Relaxed structures from a DFT study of interstitial H near the interface of Si3N4 on the polar faces of Al0.25Ga0.75N

They can include metastable forms and reference structures, such as a clean host or a free molecule. Learned potentials proposed many of the starting structures, and made any amorphous part.

A periodic cell (Al20Ga55H22N146Si50, net moment 1 μB), relaxed in r2SCAN:
293
Lattice="11.4786 0 0 -0.4415 11.4701 0 -0.3003 -0.2072 23.7841" pbc="T T T"
H 7.255 10.324 0.012
N 10.195 1.202 0.468
N 0.04 6.633 0.538
N 9.172 4.41 0.678
N 6.987 1.983 0.771
N 3.83 2.716 0.834
N 0.746 3.523 0.837
N 6.087 5.029 0.765
N 2.124 8.899 0.827
N 10.56 9.681 0.806
N 4.301 11.084 0.771
N 1.633 0.418 0.932
N 3.1 5.806 0.929
N 8.301 7.371 0.91
N 5.241 8.043 0.899
N 7.464 10.425 0.995
Ga 8.737 2.5 1.237
Al 0.403 1.679 1.349
Ga 10.137 7.859 1.323
Al 9.247 10.968 1.301
Ga 6.534 0.282 1.419
Ga 3.355 0.895 1.434
Ga 5.687 3.19 1.394
Ga 10.949 4.874 1.398
Ga 7.833 5.574 1.442
Al 4.759 6.271 1.444
Ga 1.792 7.05 1.367
Al 0.838 10.189 1.399
Ga 2.577 4.102 1.452
Ga 6.984 8.634 1.532
Ga 3.899 9.332 1.484
N 8.787 2.518 3.241
N 9.226 10.939 3.217
N 0.357 1.756 3.261
N 5.661 3.323 3.349
N 10.962 4.847 3.307
N 10.102 7.841 3.279
N 0.861 10.076 3.308
N 6.526 0.21 3.362
N 3.488 0.957 3.376
N 2.575 4.06 3.396
N 7.823 5.548 3.362
N 4.821 6.329 3.363
N 1.736 7.111 3.361
N 6.947 8.613 3.438
N 3.896 9.322 3.407
Ga 1.681 0.445 3.91
Ga 10.094 1.244 3.928
Ga 6.996 2.017 3.925
Ga 9.2 4.287 3.948
Al 3.041 5.83 3.924
Ga 10.547 9.648 3.914
Ga 3.901 2.757 3.981
Ga 0.804 3.52 3.959
Al 6.085 5.058 3.97
Ga -0.033 6.611 3.985
Ga 8.332 7.343 3.967
Al 5.214 8.079 4.002
Al 2.136 8.856 3.983
Ga 7.454 10.435 3.957
Ga 4.342 11.145 4.025
N 2.999 5.845 5.846
N 1.691 0.46 5.879
N 10.093 1.233 5.877
N 6.986 1.962 5.892
N 3.896 2.755 5.92
N 0.776 3.549 5.91
N 9.252 4.3 5.896
N 6.105 5.045 5.854
N -0.03 6.559 5.934
N 8.337 7.358 5.899
N 5.19 8.128 5.878
N 2.165 8.849 5.881
N 10.537 9.648 5.861
N 7.423 10.456 5.907
N 4.368 11.131 5.974
Al 6.548 0.217 6.518
Ga 0.381 1.742 6.54
Ga 8.757 2.5 6.509
Ga 5.668 3.261 6.533
Ga 2.571 4.052 6.523
Al 10.983 4.803 6.517
Ga 7.872 5.559 6.494
Ga 4.774 6.323 6.518
Al 1.722 7.096 6.489
Ga 10.113 7.873 6.524
Ga 6.976 8.639 6.486
Al 3.893 9.364 6.51
Ga 0.832 10.14 6.532
Ga 9.219 10.918 6.519
Ga 3.451 0.97 6.551
N 6.543 0.221 8.418
N 10.993 4.791 8.413
N 7.826 5.554 8.429
N 1.728 7.096 8.378
N 6.947 8.618 8.424
N 3.922 9.327 8.395
N 3.416 1.011 8.508
N 0.411 1.709 8.502
N 8.751 2.503 8.453
N 5.631 3.286 8.492
N 2.615 4.006 8.484
N 4.829 6.32 8.477
N 10.106 7.908 8.465
N 0.85 10.181 8.498
N 9.231 10.917 8.462
Ga 9.2 4.314 9.024
Ga -0.037 6.603 9.024
Ga 8.313 7.36 9.015
Al 5.226 8.1 9.027
Ga 7.447 10.399 9.031
Ga 4.303 11.138 9.033
Al 1.704 0.45 9.131
Ga 10.089 1.236 9.092
Ga 6.973 2 9.097
Al 3.903 2.757 9.115
Ga 0.844 3.515 9.125
Al 6.106 5.035 9.055
Ga 3.022 5.815 9.09
Ga 2.161 8.859 9.111
Ga 10.566 9.689 9.177
N 9.194 4.313 10.947
N 6.129 5.013 10.947
N -0.013 6.639 10.948
N 8.342 7.382 10.923
N 5.22 8.108 10.914
N 1.626 0.434 11.027
N 10.061 1.298 11.038
N 3.916 2.773 11.022
N 2.968 5.842 11.038
N 7.479 10.396 10.964
N 4.26 11.062 10.955
N 7.026 1.977 11.09
N 0.822 3.49 11.128
N 2.194 8.808 11.081
N 10.563 9.739 11.201
Ga 6.491 0.129 11.5
Ga 10.971 4.861 11.516
Ga 4.787 6.299 11.542
Al 0.347 1.698 11.636
Al 8.781 2.578 11.566
Ga 7.861 5.626 11.58
Ga 10.096 7.893 11.601
Ga 6.991 8.621 11.575
Al 3.95 9.296 11.617
Ga 3.421 0.947 11.71
Ga 5.674 3.253 11.684
Al 1.675 7.072 11.673
Ga 9.139 11.018 11.708
Ga 2.613 4.053 11.779
Ga 0.948 10.118 11.851
H 0.22 1.487 13.217
N 5.774 10.847 13.196
N 8.944 2.935 13.37
N 4.968 6.204 13.441
H 4.525 1.261 13.492
N 10.806 5.172 13.455
N 8.08 5.745 13.5
N 9.994 7.79 13.496
N 7.006 8.257 13.455
H 4.849 11.148 13.48
N 1.39 7.122 13.55
N 4.016 8.689 13.579
N 2.97 4.284 13.667
N 8.947 -0.012 13.807
N 5.646 3.421 13.778
N 1.558 9.804 13.824
H 0.001 4.508 13.858
Si 9.159 4.544 13.924
H 6.6 3.735 13.975
Si 8.397 7.391 14.013
Si 5.49 7.678 14.044
H 4.155 9.597 14.027
Si -0.215 6.817 14.114
Si 4.553 4.779 14.211
H 0.463 2.611 14.299
Si 2.362 8.314 14.325
H 9.249 10.959 14.338
Si 6.861 11.124 14.442
Si 8.763 1.691 14.505
Si 5.342 1.738 14.659
N 7.081 1.357 14.901
N 0.578 3.329 15.029
Si 2.201 3.874 15.11
Si 0.901 10.6 15.11
N 1.534 0.805 15.387
N 10.673 10.638 15.527
N 9.197 4.306 15.596
N 10.033 1.812 15.738
N 3.543 2.654 15.651
N 8.466 7.85 15.721
N 5.688 7.674 15.76
N 6.597 10.2 15.834
N 4.655 0.423 15.877
N -0.386 6.771 15.87
Si 10.599 3.423 16.019
N 4.669 4.879 15.958
N 2.798 8.027 16.024
Si -0.135 0.801 16.108
Si 3.031 1.127 16.195
H 9.065 5.116 16.188
N 1.934 5.21 16.249
Si 7.042 8.598 16.302
Si 9.809 7.58 16.75
Si 4.37 7.922 16.761
N 1.293 10.031 16.761
Si 5.269 10.849 16.826
Si 4.58 3.393 16.874
H 6.496 2.124 16.981
Si 0.48 5.72 17.005
Si 3.412 5.412 17.064
Si -0.362 10.2 17.15
N 4.247 9.549 17.421
N 11.055 4.181 17.465
Si 2.507 9.155 17.464
N 5.748 2.419 17.607
H 6.809 6.049 17.693
N 2.519 1.404 17.791
N 10.31 8.913 17.794
N -0.158 0.323 17.851
N 9.4 6.428 17.943
N 3.482 4.001 18.04
N 4.038 6.702 17.972
N 7.091 8.769 18.019
N 6.869 0.139 18.055
H 1.831 0.737 18.12
N 0.608 6.724 18.439
H 8.72 2.129 18.542
Si 7.927 5.991 18.648
Si 7.379 10.361 18.747
Si 2.66 2.749 18.81
Si 10.049 3.877 18.908
Si 5.926 1.282 19.037
N 9.629 2.198 18.991
N 8.345 4.424 19.194
Si 10.567 6.503 19.227
N 2.095 8.84 19.197
Si 10.357 0.681 19.28
N 8.984 10.665 19.367
Si 10.116 9.291 19.497
Si 6.504 8.124 19.579
Si 4.27 6.281 19.69
N 4.979 -0.059 19.811
N 1.296 3.033 19.839
Si 1.601 7.259 19.795
N 10.921 4.968 19.933
N 3.824 2.302 19.963
N 5.419 4.901 20.019
N 2.561 5.853 20.137
N 7.499 6.857 20.104
N 4.897 7.922 20.139
N 9.902 7.766 20.17
N 6.639 9.754 20.18
N 6.404 2.479 20.255
Si 7.106 4.054 20.302
N 2.137 0.322 20.362
Si 1.714 10.064 20.435
Si 1.115 4.655 20.48
N -0.029 9.888 20.458
Si 3.768 0.743 20.647
Si 4.894 3.37 20.622
Si 4.782 9.735 20.662
Si 1.122 1.593 20.917
N 10.985 0.935 21
H -0.393 10.698 20.975
Si 8.697 7.372 21.324
N 0.703 7.364 21.416
H 0.164 8.23 21.373
N 3.137 9.883 21.527
Si 7.261 10.095 21.777
N 8.364 0.285 22.011
N 7.343 4.333 22.038
N 0.768 4.83 22.189
N 9.546 6.03 22.216
N 8.209 8.747 22.175
H 7.56 0.829 22.347
N 4.068 0.948 22.325
N 4.499 3.652 22.271
N 5.529 10.151 22.264
Si 9.802 1.258 22.375
N 1.663 2.296 22.4
N 10.103 3.038 22.376
H 5.461 6.144 22.391
Si -0.165 6.243 22.506
Si 8.954 4.408 22.69
Si 5.758 4.757 22.8
Si 4.047 10.834 22.809
Si 3.417 2.414 22.901
Si 0.364 3.35 22.9
H 1.9 8.669 23.59
H 10.205 9.449 23.566
H 7.943 7.321 23.683
H 4.969 7.893 23.662

A periodic cell (Al20Ga55H22N146Si50, net moment 1 μB), relaxed in r2SCAN:
293
Lattice="11.4786 0 0 -0.4415 11.4701 0 -0.3003 -0.2072 23.7841" pbc="T T T"
H 7.221 10.336 0.011
N 10.192 1.2 0.469
N 0.038 6.629 0.537
N 9.171 4.406 0.678
N 6.982 1.984 0.766
N 3.827 2.716 0.834
N 0.745 3.52 0.835
N 6.086 5.03 0.763
N 2.118 8.901 0.823
N 10.553 9.681 0.8
N 4.3 11.082 0.779
N 1.628 0.419 0.929
N 3.096 5.808 0.923
N 8.294 7.371 0.905
N 5.233 8.043 0.892
N 7.454 10.427 0.989
Ga 8.73 2.501 1.235
Al 0.398 1.679 1.347
Ga 10.131 7.859 1.316
Al 9.237 10.967 1.292
Ga 6.529 0.287 1.421
Ga 3.35 0.896 1.43
Ga 5.683 3.192 1.391
Ga 2.574 4.103 1.446
Ga 10.947 4.872 1.393
Ga 7.83 5.574 1.437
Al 4.755 6.272 1.438
Ga 1.788 7.052 1.362
Al 0.83 10.19 1.393
Ga 6.975 8.635 1.524
Ga 3.893 9.33 1.483
N 8.773 2.526 3.236
N 9.21 10.944 3.208
N 0.345 1.764 3.256
N 5.65 3.33 3.345
N 10.952 4.853 3.299
N 10.088 7.847 3.273
N 0.847 10.081 3.302
N 6.513 0.218 3.36
N 3.478 0.963 3.371
N 2.565 4.068 3.389
N 7.811 5.553 3.356
N 4.811 6.336 3.358
N 1.726 7.119 3.353
N 6.931 8.619 3.43
N 3.884 9.326 3.405
Ga 1.669 0.452 3.9
Ga 10.079 1.251 3.914
Ga 6.983 2.024 3.924
Ga 0.794 3.53 3.949
Ga 9.189 4.295 3.94
Al 3.03 5.838 3.916
Ga 10.53 9.656 3.905
Ga 7.437 10.44 3.947
Ga 3.89 2.765 3.973
Al 6.073 5.065 3.964
Ga -0.043 6.617 3.972
Ga 8.315 7.35 3.957
Al 5.202 8.085 4.001
Al 2.124 8.862 3.977
Ga 4.33 11.15 4.017
N 6.087 5.055 5.848
N 2.982 5.859 5.838
N 1.673 0.476 5.866
N 10.07 1.247 5.858
N 6.968 1.972 5.89
N 3.878 2.769 5.912
N 0.76 3.567 5.898
N 9.235 4.315 5.887
N -0.043 6.571 5.918
N 8.31 7.369 5.889
N 5.172 8.14 5.88
N 2.148 8.863 5.875
N 10.509 9.663 5.852
N 7.394 10.465 5.894
N 4.351 11.139 5.964
Al 6.526 0.226 6.514
Ga 3.439 0.98 6.532
Ga 0.357 1.761 6.514
Ga 8.741 2.516 6.498
Ga 5.65 3.273 6.526
Ga 2.553 4.069 6.513
Al 10.965 4.82 6.508
Ga 7.854 5.569 6.486
Ga 4.756 6.332 6.512
Al 1.704 7.111 6.48
Ga 10.09 7.876 6.495
Ga 6.958 8.655 6.489
Al 3.874 9.378 6.509
Ga 0.81 10.156 6.512
Ga 9.181 10.937 6.5
N 6.511 0.235 8.417
N 8.732 2.527 8.44
N 10.971 4.817 8.404
N 7.803 5.565 8.421
N 1.707 7.119 8.37
N 10.075 7.902 8.425
N 6.924 8.639 8.433
N 3.901 9.346 8.399
N 9.165 10.95 8.438
N 3.409 1.024 8.485
N 0.379 1.74 8.468
N 5.61 3.3 8.484
N 2.594 4.033 8.475
N 4.806 6.33 8.473
N 0.81 10.21 8.472
Ga 9.183 4.332 9.02
Al 6.087 5.046 9.045
Ga -0.056 6.628 9.017
Ga 8.292 7.37 9.002
Al 5.202 8.106 9.019
Ga 4.285 11.154 9.045
Al 1.682 0.494 9.075
Ga 10.066 1.256 9.075
Ga 6.961 2.013 9.081
Al 3.875 2.775 9.089
Ga 0.821 3.542 9.109
Ga 2.997 5.842 9.096
Ga 2.122 8.891 9.1
Ga 10.498 9.698 9.088
Ga 7.397 10.426 9.064
N 1.641 0.554 10.943
N 9.187 4.334 10.948
N 6.113 5.01 10.942
N -0.024 6.68 10.948
N 8.316 7.38 10.913
N 5.196 8.099 10.909
N 10.05 1.319 11.024
N 3.882 2.784 10.996
N 10.417 9.743 11.037
N 7.381 10.432 11.029
N 4.238 11.07 10.991
N 7.025 1.996 11.06
N 0.802 3.542 11.105
N 2.942 5.885 11.055
N 2.139 8.874 11.07
Ga 10.962 4.904 11.516
Ga 6.429 0.188 11.587
Ga 3.401 0.975 11.645
Al 0.338 1.75 11.609
Al 8.778 2.597 11.566
Ga 5.649 3.235 11.615
Ga 7.847 5.628 11.583
Ga 4.771 6.285 11.558
Ga 10.074 7.925 11.572
Ga 6.971 8.609 11.553
Al 3.9 9.281 11.57
Al 1.653 7.153 11.685
Ga 0.743 10.243 11.741
Ga 9.101 11.039 11.686
Ga 2.586 4.086 11.778
H 3.515 1.023 13.231
H 0.281 1.593 13.195
N 6.084 0.028 13.435
N 8.966 2.947 13.379
N 7.013 8.28 13.449
N 10.829 5.225 13.458
N 8.107 5.778 13.5
N 5.045 6.078 13.456
N 10.019 7.84 13.481
N 1.415 7.255 13.591
N 4.142 8.629 13.574
N 5.575 3.122 13.742
N 2.954 4.287 13.665
N 9.029 -0.008 13.782
H 6.553 3.387 13.925
H 0.021 4.555 13.864
Si 9.179 4.569 13.932
H 2.654 10.59 13.867
Si 8.433 7.424 14.002
H 4.39 9.553 13.963
Si -0.192 6.874 14.129
Si 5.554 7.572 14.053
Si 4.562 4.642 14.22
N 1.99 9.88 14.166
H 0.462 2.655 14.277
H 9.335 10.947 14.29
Si 2.544 8.257 14.424
Si 5.663 1.361 14.492
Si 8.874 1.712 14.55
Si 6.97 11.175 14.477
N 0.57 3.378 15.007
Si 2.184 3.896 15.13
N 7.303 1.38 15.154
Si 0.961 10.584 15.261
N 1.555 0.786 15.426
N 9.228 4.306 15.599
N 10.73 10.593 15.571
N 3.39 2.741 15.715
N 8.498 7.866 15.715
N 4.689 0.474 15.791
N 10.123 1.812 15.76
N 5.736 7.631 15.771
N 6.604 10.172 15.788
N -0.364 6.799 15.883
Si 10.639 3.44 16.027
N 4.717 4.841 15.953
N 2.867 7.935 16.105
Si -0.088 0.78 16.152
Si 3.056 1.188 16.171
H 9.068 5.094 16.212
N 1.958 5.238 16.268
Si 7.068 8.588 16.3
Si 9.82 7.579 16.765
Si 4.445 7.892 16.806
Si 5.292 10.856 16.791
Si 4.556 3.354 16.854
N 1.302 9.978 16.876
H 6.453 2.082 16.951
Si 0.509 5.742 17.019
Si 3.455 5.401 17.07
Si -0.356 10.177 17.221
N 4.277 9.556 17.397
N 11.083 4.194 17.474
Si 2.553 9.11 17.517
N 5.716 2.374 17.598
H 6.829 6.03 17.693
N 2.621 1.349 17.812
N 10.288 8.9 17.83
N -0.148 0.308 17.88
N 6.869 0.116 18.043
N 9.414 6.419 17.951
N 4.122 6.667 18.002
N 7.097 8.761 18.017
N 3.506 4.003 18.067
H 2.079 0.602 18.218
H 8.748 2.128 18.517
N 0.624 6.736 18.461
Si 7.941 5.977 18.654
Si 2.686 2.733 18.807
Si 7.383 10.352 18.751
Si 10.07 3.873 18.913
Si 5.927 1.269 19.023
N 9.646 2.194 18.99
N 8.364 4.414 19.204
Si 10.581 6.498 19.238
N 2.153 8.809 19.243
Si 10.363 0.676 19.297
N 8.985 10.66 19.386
Si 10.111 9.279 19.531
Si 6.514 8.115 19.587
Si 4.3 6.254 19.714
N 4.987 -0.075 19.819
N 1.305 3.012 19.829
Si 1.623 7.24 19.828
N 10.94 4.962 19.939
N 3.823 2.295 19.992
N 5.445 4.883 20.042
N 7.511 6.849 20.105
N 6.415 2.46 20.247
N 2.582 5.834 20.152
N 9.915 7.75 20.194
N 4.913 7.911 20.159
N 6.647 9.745 20.184
Si 7.121 4.032 20.305
N 2.151 0.301 20.374
Si 1.133 4.635 20.481
N -0.014 9.873 20.465
Si 1.735 10.044 20.46
Si 4.91 3.352 20.63
Si 3.783 0.733 20.658
Si 4.793 9.724 20.678
Si 1.135 1.581 20.915
N 10.995 0.923 21.007
H -0.368 10.698 20.969
Si 8.702 7.356 21.334
N 0.719 7.354 21.435
H 0.181 8.22 21.39
N 3.151 9.869 21.555
Si 7.273 10.087 21.782
N 8.373 0.276 22.014
N 7.352 4.314 22.041
N 0.778 4.817 22.19
N 9.551 6.014 22.221
N 8.216 8.736 22.178
N 4.079 0.94 22.335
N 4.511 3.643 22.277
N 5.543 10.148 22.274
H 7.568 0.819 22.351
Si 9.809 1.251 22.38
N 1.67 2.288 22.398
N 10.108 3.028 22.375
H 5.478 6.14 22.39
Si -0.159 6.229 22.51
Si 8.96 4.395 22.692
Si 5.767 4.75 22.797
Si 4.059 10.829 22.82
Si 3.424 2.409 22.901
Si 0.369 3.34 22.898
H 1.897 8.671 23.586
H 10.197 9.448 23.56
H 7.935 7.324 23.678
H 4.958 7.893 23.655

A periodic cell (Al20Ga55H22N146Si50, charge -1), relaxed in r2SCAN:
293
Lattice="11.4786 0 0 -0.4415 11.4701 0 -0.3003 -0.2072 23.7841" pbc="T T T"
H 7.245 10.337 0.017
N 10.195 1.195 0.476
N 0.043 6.624 0.537
N 9.173 4.401 0.679
N 6.987 1.978 0.775
N 3.83 2.712 0.829
N 0.749 3.515 0.835
N 6.09 5.024 0.759
N 2.122 8.897 0.83
N 10.559 9.678 0.81
N 4.302 11.077 0.779
N 1.632 0.415 0.938
N 3.101 5.805 0.93
N 8.301 7.368 0.911
N 5.241 8.041 0.898
N 7.462 10.424 1
Ga 8.738 2.495 1.241
Ga 10.139 7.854 1.322
Al 9.245 10.966 1.306
Ga 6.531 0.281 1.425
Ga 3.356 0.893 1.432
Al 0.402 1.676 1.354
Ga 5.686 3.188 1.391
Ga 2.578 4.097 1.447
Ga 10.95 4.868 1.395
Ga 7.834 5.57 1.438
Al 4.763 6.268 1.439
Ga 1.791 7.047 1.366
Al 0.836 10.187 1.404
Ga 6.984 8.633 1.532
Ga 3.899 9.328 1.488
N 8.784 2.52 3.245
N 9.222 10.941 3.221
N 0.353 1.759 3.265
N 5.658 3.328 3.347
N 10.961 4.85 3.304
N 10.1 7.845 3.279
N 0.857 10.079 3.312
N 6.522 0.214 3.367
N 3.486 0.96 3.375
N 2.573 4.062 3.392
N 7.821 5.552 3.36
N 4.821 6.335 3.36
N 1.733 7.116 3.359
N 6.944 8.619 3.438
N 3.893 9.325 3.409
Ga 1.68 0.449 3.915
Ga 10.09 1.247 3.936
Ga 6.992 2.022 3.931
Ga 9.199 4.291 3.947
Al 3.038 5.834 3.92
Ga 10.542 9.653 3.92
Ga 3.899 2.761 3.982
Ga 0.803 3.524 3.96
Al 6.083 5.063 3.969
Ga -0.036 6.613 3.985
Ga 8.328 7.349 3.968
Al 5.212 8.085 4.005
Al 2.134 8.859 3.987
Ga 7.45 10.44 3.965
Ga 4.339 11.15 4.03
N 2.992 5.854 5.84
N 1.687 0.47 5.881
N 10.085 1.24 5.882
N 6.979 1.972 5.895
N 3.892 2.764 5.918
N 0.772 3.559 5.909
N 9.249 4.309 5.893
N 6.101 5.057 5.851
N -0.035 6.569 5.933
N 8.331 7.374 5.899
N 5.186 8.147 5.879
N 2.162 8.86 5.883
N 10.528 9.66 5.866
N 7.415 10.469 5.912
N 4.364 11.143 5.975
Al 6.541 0.23 6.532
Ga 0.374 1.753 6.544
Ga 8.75 2.511 6.517
Ga 5.663 3.273 6.541
Ga 2.567 4.061 6.526
Al 10.978 4.813 6.522
Ga 7.871 5.571 6.491
Ga 4.766 6.339 6.511
Al 1.717 7.106 6.491
Ga 10.107 7.884 6.529
Ga 6.971 8.656 6.502
Al 3.888 9.381 6.521
Ga 0.825 10.15 6.536
Ga 9.206 10.927 6.538
Ga 3.448 0.98 6.561
N 6.529 0.241 8.428
N 10.987 4.805 8.414
N 7.83 5.577 8.417
N 1.72 7.112 8.376
N 6.94 8.646 8.439
N 3.914 9.357 8.405
N 3.412 1.024 8.512
N 0.4 1.723 8.499
N 8.74 2.519 8.454
N 5.625 3.311 8.491
N 2.61 4.019 8.481
N 4.815 6.352 8.456
N 10.101 7.923 8.466
N 0.837 10.193 8.493
N 9.208 10.929 8.482
Ga 9.191 4.327 9.032
Al 6.099 5.075 9.034
Ga -0.042 6.617 9.031
Ga 8.309 7.381 9.019
Al 5.214 8.124 9.034
Al 1.694 0.463 9.126
Ga 10.076 1.253 9.105
Ga 6.961 2.02 9.127
Al 3.899 2.773 9.129
Ga 0.84 3.529 9.134
Ga 3.018 5.83 9.092
Ga 2.151 8.876 9.116
Ga 7.419 10.433 9.082
Ga 4.302 11.163 9.072
Ga 10.554 9.706 9.187
N 6.123 5.099 10.891
N 8.344 7.415 10.927
N 5.207 8.155 10.916
N 1.619 0.446 11.002
N 10.05 1.313 11.041
N 3.909 2.774 11.023
N 9.185 4.329 10.954
N 2.963 5.857 11.026
N -0.018 6.655 10.951
N 7.428 10.442 11.028
N 4.251 11.099 11.002
N 7.014 2.007 11.094
N 0.816 3.502 11.127
N 2.181 8.829 11.083
N 10.549 9.758 11.197
Ga 10.968 4.873 11.526
Ga 6.45 0.185 11.628
Al 0.341 1.705 11.63
Al 8.767 2.59 11.588
Ga 7.848 5.65 11.565
Ga 4.778 6.339 11.559
Ga 10.099 7.912 11.613
Ga 6.984 8.637 11.572
Al 3.927 9.33 11.626
Ga 3.396 0.977 11.69
Ga 5.674 3.335 11.699
Al 1.677 7.083 11.678
Ga 9.13 11.036 11.743
Ga 2.618 4.067 11.798
Ga 0.93 10.141 11.855
H 3.17 0.859 13.212
H 0.249 1.466 13.207
N 8.981 2.925 13.391
N 5.703 11.166 13.435
N 5.775 3.756 13.541
N 10.802 5.199 13.454
N 8.089 5.78 13.487
N 4.84 6.347 13.457
N 1.403 7.15 13.55
N 10.001 7.82 13.509
N 7.009 8.342 13.474
N 4.03 8.83 13.583
N 2.967 4.305 13.661
H 6.641 4.279 13.666
N 9.076 -0.053 13.783
H 4.733 1.888 13.809
N 1.516 9.813 13.825
H -0.006 4.528 13.868
Si 9.154 4.554 13.928
H 4.182 9.783 13.944
Si 8.401 7.418 14.015
Si -0.201 6.837 14.119
Si 5.46 7.768 14.053
Si 4.581 4.81 14.153
H 0.456 2.622 14.289
Si 2.384 8.356 14.316
H 9.403 10.954 14.322
Si 5.582 0.977 14.498
Si 8.809 1.68 14.543
Si 7.04 11.017 14.473
N 0.566 3.36 14.997
N 7.242 1.256 15.073
Si 2.205 3.865 15.108
Si 0.88 10.587 15.13
N 1.511 0.782 15.419
N 9.213 4.317 15.596
N 10.659 10.622 15.568
N 3.379 2.684 15.706
N 8.475 7.816 15.734
N 10.072 1.81 15.768
N 5.69 7.657 15.766
N 4.635 0.279 15.856
N 4.677 4.854 15.925
N -0.37 6.774 15.877
N 6.652 10.13 15.866
Si 10.618 3.43 16.007
N 2.815 8.042 16.013
Si -0.119 0.789 16.154
Si 3.031 1.129 16.169
H 9.069 5.111 16.203
N 1.947 5.213 16.26
Si 7.054 8.535 16.341
Si 4.565 3.331 16.776
Si 9.823 7.561 16.76
Si 4.371 7.882 16.767
N 1.291 10.001 16.776
Si 5.282 10.766 16.848
H 6.412 1.991 16.878
Si 0.503 5.716 17.006
Si 3.441 5.358 17.057
Si -0.358 10.18 17.179
N 5.706 2.324 17.541
N 11.065 4.175 17.464
Si 2.519 9.134 17.467
N 4.27 9.488 17.479
H 6.812 6.031 17.706
N 2.605 1.311 17.815
N 10.311 8.892 17.816
N -0.15 0.297 17.887
N 3.529 3.963 18.042
N 9.405 6.413 17.953
N 4.043 6.664 17.969
N 6.866 0.08 18.063
N 7.107 8.715 18.053
H 2.016 0.593 18.207
H 8.758 2.105 18.477
N 0.61 6.711 18.452
Si 7.934 5.973 18.656
Si 2.686 2.71 18.782
Si 7.385 10.32 18.761
Si 10.059 3.856 18.901
Si 5.923 1.259 18.994
N 9.63 2.177 18.997
N 8.354 4.404 19.193
Si 10.572 6.481 19.233
N 2.1 8.82 19.21
Si 10.356 0.66 19.294
N 8.984 10.638 19.392
Si 10.12 9.268 19.516
Si 6.502 8.087 19.605
Si 4.271 6.25 19.681
N 4.98 -0.079 19.818
N 1.302 3.003 19.815
Si 1.608 7.237 19.8
N 10.926 4.943 19.936
N 3.8 2.288 19.998
N 5.429 4.885 20.026
N 2.563 5.826 20.139
N 7.505 6.825 20.126
N 6.395 2.461 20.218
N 9.909 7.74 20.186
N 4.894 7.888 20.155
N 6.638 9.721 20.195
Si 7.11 4.026 20.29
N 2.142 0.292 20.381
Si 1.126 4.625 20.465
N -0.027 9.863 20.484
Si 1.719 10.038 20.451
Si 4.894 3.353 20.608
Si 3.774 0.725 20.653
Si 4.784 9.716 20.665
Si 1.13 1.579 20.906
N 10.988 0.919 21.008
H -0.385 10.682 20.99
Si 8.702 7.347 21.333
N 0.713 7.345 21.426
H 0.178 8.213 21.386
N 3.142 9.856 21.545
Si 7.265 10.069 21.786
N 8.37 0.261 22.024
N 7.35 4.298 22.033
N 0.775 4.809 22.183
N 9.552 6.006 22.224
N 8.214 8.722 22.188
N 4.073 0.928 22.334
N 4.513 3.634 22.268
N 5.534 10.131 22.276
H 7.566 0.805 22.36
Si 9.808 1.242 22.377
N 1.667 2.281 22.395
N 10.106 3.02 22.381
H 5.481 6.131 22.386
Si -0.157 6.222 22.502
Si 8.958 4.386 22.687
Si 5.768 4.739 22.788
Si 4.052 10.816 22.814
Si 3.424 2.402 22.892
Si 0.369 3.333 22.896
H 1.9 8.67 23.592
H 10.205 9.447 23.57
H 7.944 7.328 23.684
H 4.969 7.896 23.661
